Relaxed point defects in Sc2Be9N8 (P63/mmc)

Each is one defect in a periodic cell, named by the atoms that it adds and removes. Nearby atoms may have rearranged, and its site needn't be the most stable one. Unless it was free, the lattice is the bulk crystal's, which may come from another functional.

One N vacancy (Be162N143Sc36), relaxed in r2SCAN:
341
Lattice="-8.8132 0 0 4.4066 -7.6324 0 0 0 39.5092" pbc="T T T"
N -2.935 -5.084 0
N 0 -5.088 0.003
N 2.935 -5.084 0
N -4.407 -2.544 -0.003
N -1.471 -2.548 0
N 1.471 -2.548 0
N -5.87 0 0
N -2.943 0 0
Be -1.427 -5.912 0.801
Be 1.427 -5.912 0.801
Be -4.407 -5.762 0.766
Be -5.88 -3.395 0.769
Be -2.933 -3.395 0.769
Be 0 -3.44 0.801
Be -7.193 -0.935 0.766
Be -1.62 -0.935 0.766
Be -4.407 -0.842 0.769
Be 0 0 2.311
N -4.407 -5.934 2.391
N -1.465 -5.934 2.432
N 1.465 -5.934 2.432
N -5.876 -3.392 2.414
N -2.937 -3.392 2.414
N 0 -3.397 2.432
Be -4.407 -2.544 2.438
N -7.342 -0.849 2.391
N -4.407 -0.848 2.414
N -1.471 -0.849 2.391
Be -1.465 -7.625 2.478
Be 1.465 -7.625 2.478
Be -2.929 -5.089 2.478
Be 0 -5.088 2.549
Be 2.929 -5.089 2.478
Be -1.465 -2.551 2.478
Be 1.465 -2.551 2.478
Be -4.407 -5.961 4.069
Be -1.479 -5.942 4.091
Be 1.479 -5.942 4.091
Be -5.87 -3.389 4.078
Be -2.944 -3.389 4.078
Be 0 -3.381 4.091
Be -4.407 -0.855 4.078
Be -7.366 -0.836 4.069
Be -1.447 -0.836 4.069
N -2.94 -5.091 4.758
N 0 -5.088 4.757
N 2.94 -5.091 4.758
N -4.407 -2.544 4.767
N -1.467 -2.541 4.758
N 1.467 -2.541 4.758
N -5.879 0 4.758
N -2.934 0 4.758
N 0 0 4.776
Sc 0 -6.786 6.148
Sc -4.407 -4.242 6.145
Sc -1.47 -4.24 6.148
Sc 1.47 -4.24 6.148
Sc -5.877 -1.695 6.145
Sc -2.936 -1.695 6.145
Sc -2.939 -6.785 6.153
Sc 2.939 -6.785 6.153
Sc 0 -1.695 6.153
N -4.407 -5.936 7.508
N -1.468 -5.936 7.504
N 1.468 -5.936 7.504
N -5.876 -3.392 7.503
N -2.937 -3.392 7.503
N 0 -3.393 7.504
N -7.344 -0.848 7.508
N -4.407 -0.848 7.503
N -1.47 -0.848 7.508
Be -5.875 -5.087 8.222
Be -2.938 -5.087 8.222
Be 0 -5.088 8.221
Be -7.343 -2.545 8.222
Be -4.407 -2.544 8.22
Be -1.471 -2.545 8.222
Be -5.874 -0.001 8.222
Be -2.939 -0.001 8.222
Be 0 0 8.224
Be -4.407 -5.936 9.889
Be -1.469 -5.936 9.891
Be 1.469 -5.936 9.891
N -2.938 -5.088 9.88
N 0 -5.088 9.88
N 2.938 -5.088 9.88
Be -5.875 -3.392 9.893
Be -2.938 -3.392 9.893
Be 0 -3.392 9.891
N -4.407 -2.544 9.88
N -1.469 -2.544 9.88
N 1.469 -2.544 9.88
Be -7.344 -0.848 9.889
Be -4.407 -0.848 9.893
Be -1.469 -0.848 9.889
N -5.875 0 9.88
N -2.938 0 9.88
N 0 0 9.881
Be -2.938 -5.089 11.542
Be 0 -5.088 11.542
Be 2.938 -5.089 11.542
Be -4.407 -2.544 11.542
Be -1.469 -2.544 11.542
Be 1.469 -2.544 11.542
Be -5.876 0 11.542
Be -2.937 0 11.542
Be 0 0 11.542
N -5.875 -3.392 12.25
N -2.938 -3.392 12.25
N -4.407 -0.848 12.25
N -4.407 -5.936 12.251
N -1.469 -5.936 12.25
N 1.469 -5.936 12.25
N 0 -3.392 12.25
N -7.344 -0.848 12.251
N -1.469 -0.848 12.251
Sc -2.938 -6.784 13.617
Sc 0 -6.784 13.617
Sc 2.938 -6.784 13.617
Sc -4.407 -4.24 13.617
Sc -1.469 -4.24 13.617
Sc 1.469 -4.24 13.617
Sc -5.875 -1.696 13.617
Sc -2.938 -1.696 13.617
Sc 0 -1.696 13.617
N -2.938 -5.088 14.979
N 0 -5.088 14.979
N 2.938 -5.088 14.979
N -4.407 -2.544 14.979
N -1.469 -2.544 14.979
N 1.469 -2.544 14.979
N -5.875 0 14.979
N -2.938 0 14.979
N 0 0 14.979
Be -4.407 -5.936 15.692
Be -1.469 -5.936 15.692
Be 1.469 -5.936 15.692
Be -5.875 -3.392 15.692
Be -2.938 -3.392 15.692
Be 0 -3.392 15.692
Be -7.344 -0.848 15.692
Be -4.407 -0.848 15.692
Be -1.469 -0.848 15.692
N -4.407 -5.936 17.353
N -1.469 -5.936 17.353
N 1.469 -5.936 17.353
Be -2.938 -5.088 17.36
Be 0 -5.088 17.36
Be 2.938 -5.088 17.36
N -5.875 -3.392 17.353
N -2.938 -3.392 17.353
N 0 -3.392 17.353
Be -4.407 -2.544 17.36
Be -1.469 -2.544 17.36
Be 1.469 -2.544 17.36
N -7.344 -0.848 17.353
N -4.407 -0.848 17.353
N -1.469 -0.848 17.353
Be -5.875 0 17.36
Be -2.938 0 17.36
Be 0 0 17.361
Be -4.407 -5.936 19.002
Be -1.469 -5.936 19.002
Be 1.469 -5.936 19.002
Be -5.875 -3.392 19.002
Be -2.938 -3.392 19.002
Be 0 -3.392 19.002
Be -7.344 -0.848 19.002
Be -4.407 -0.848 19.002
Be -1.469 -0.848 19.002
N -2.938 -5.088 19.755
N 0 -5.088 19.755
N 2.938 -5.088 19.755
N -4.407 -2.544 19.755
N -1.469 -2.544 19.755
N 1.469 -2.544 19.755
N -5.875 0 19.755
N -2.938 0 19.755
N 0 0 19.755
Be -2.938 -6.784 20.507
Be 0 -6.784 20.507
Be 2.938 -6.784 20.507
Be -4.407 -4.24 20.507
Be -1.469 -4.24 20.507
Be 1.469 -4.24 20.507
Be -5.875 -1.696 20.507
Be -2.938 -1.696 20.507
Be 0 -1.696 20.507
Be -2.938 -5.088 22.149
Be 0 -5.088 22.149
Be 2.938 -5.088 22.149
Be -4.407 -2.544 22.149
Be -1.469 -2.544 22.149
Be 1.469 -2.544 22.149
Be -5.875 0 22.149
Be -2.938 0 22.149
Be 0 0 22.148
N -2.938 -6.784 22.156
N 0 -6.784 22.156
N 2.938 -6.784 22.156
N -4.407 -4.24 22.156
N -1.469 -4.24 22.156
N 1.469 -4.24 22.156
N -5.875 -1.696 22.156
N -2.938 -1.696 22.156
N 0 -1.696 22.156
Be -2.938 -6.784 23.817
Be 0 -6.784 23.817
Be 2.938 -6.784 23.817
Be -4.407 -4.24 23.817
Be -1.469 -4.24 23.817
Be 1.469 -4.24 23.817
Be -5.876 -1.696 23.817
Be -2.938 -1.696 23.817
Be 0 -1.696 23.817
N -2.938 -5.088 24.53
N 0 -5.088 24.53
N 2.938 -5.088 24.53
N -4.407 -2.544 24.53
N -1.469 -2.544 24.53
N 1.469 -2.544 24.53
N -5.875 0 24.53
N -2.938 0 24.53
N 0 0 24.53
Sc -4.407 -5.936 25.892
Sc -1.469 -5.936 25.892
Sc 1.469 -5.936 25.892
Sc -5.875 -3.392 25.892
Sc -2.938 -3.392 25.892
Sc 0 -3.392 25.892
Sc -7.344 -0.848 25.892
Sc -4.407 -0.848 25.892
Sc -1.469 -0.848 25.892
N -2.938 -6.784 27.259
N 0 -6.784 27.26
N 2.938 -6.784 27.259
N -4.407 -4.24 27.259
N -1.469 -4.24 27.26
N 1.469 -4.24 27.26
N -5.876 -1.696 27.259
N -2.938 -1.696 27.259
N 0 -1.696 27.259
Be -2.938 -5.089 27.967
Be 0 -5.088 27.967
Be 2.938 -5.089 27.967
Be -4.407 -2.544 27.968
Be -1.469 -2.544 27.967
Be 1.469 -2.544 27.967
Be -5.876 0 27.967
Be -2.937 0 27.967
Be 0 0 27.967
Be -2.938 -6.784 29.621
Be 0 -6.784 29.617
Be 2.938 -6.784 29.621
N -2.938 -5.088 29.629
N 0 -5.088 29.629
N 2.938 -5.088 29.629
Be -4.407 -4.24 29.619
Be -1.469 -4.24 29.617
Be 1.469 -4.24 29.617
N -4.407 -2.544 29.629
N -1.469 -2.544 29.629
N 1.469 -2.544 29.629
Be -5.875 -1.696 29.619
Be -2.938 -1.696 29.619
Be 0 -1.696 29.621
N -5.875 0 29.629
N -2.938 0 29.629
N 0 0 29.628
Be -1.468 -7.631 31.287
Be 1.468 -7.631 31.287
Be -2.936 -5.088 31.287
Be 0 -5.088 31.289
Be 2.936 -5.088 31.287
Be -4.407 -2.544 31.288
Be -1.468 -2.546 31.287
Be 1.468 -2.546 31.287
Be 0 0 31.285
N -2.937 -6.784 32.001
N 0 -6.785 32.006
N 2.937 -6.784 32.001
N -4.407 -4.239 32.005
N -1.469 -4.24 32.006
N 1.469 -4.24 32.006
N -5.875 -1.697 32.005
N -2.939 -1.697 32.005
N 0 -1.697 32.001
Sc -4.407 -5.938 33.356
Sc -1.47 -5.937 33.364
Sc 1.47 -5.937 33.364
Sc -5.877 -3.393 33.361
Sc -2.937 -3.393 33.361
Sc 0 -3.391 33.364
Sc -7.346 -0.847 33.356
Sc -4.407 -0.847 33.361
Sc -1.468 -0.847 33.356
N 0 -5.088 34.742
N 0 0 34.734
N -2.939 -5.092 34.752
N 2.939 -5.092 34.752
N -4.407 -2.544 34.752
N -1.467 -2.541 34.752
N 1.467 -2.541 34.752
N -5.879 0 34.752
N -2.934 0 34.752
Be -2.959 -6.797 35.44
Be 0 -6.778 35.431
Be 2.959 -6.797 35.44
Be -4.407 -4.252 35.418
Be -1.463 -4.244 35.431
Be 1.463 -4.244 35.431
Be -5.885 -1.69 35.418
Be -2.928 -1.69 35.418
Be 0 -1.671 35.44
Be -5.871 -5.081 37.031
Be -2.942 -5.081 37.031
Be -7.336 -2.544 37.031
Be -4.407 -2.544 36.96
Be -1.477 -2.544 37.031
Be -5.872 -0.007 37.031
Be -2.942 -0.007 37.031
N -2.935 -6.783 37.118
N 0 -6.785 37.095
N 2.935 -6.783 37.118
Be 0 -5.088 37.072
N -4.407 -4.236 37.077
N -1.469 -4.24 37.095
N 1.469 -4.24 37.095
N -5.872 -1.698 37.077
N -2.942 -1.698 37.077
N 0 -1.699 37.118
Be 0 0 37.198
Be 0 -6.79 38.74
Be -2.787 -6.697 38.743
Be 2.787 -6.697 38.743
Be -4.407 -4.192 38.709
Be -1.474 -4.237 38.74
Be 1.474 -4.237 38.74
Be 0 -1.871 38.743
Be -5.834 -1.72 38.709
Be -2.979 -1.72 38.709
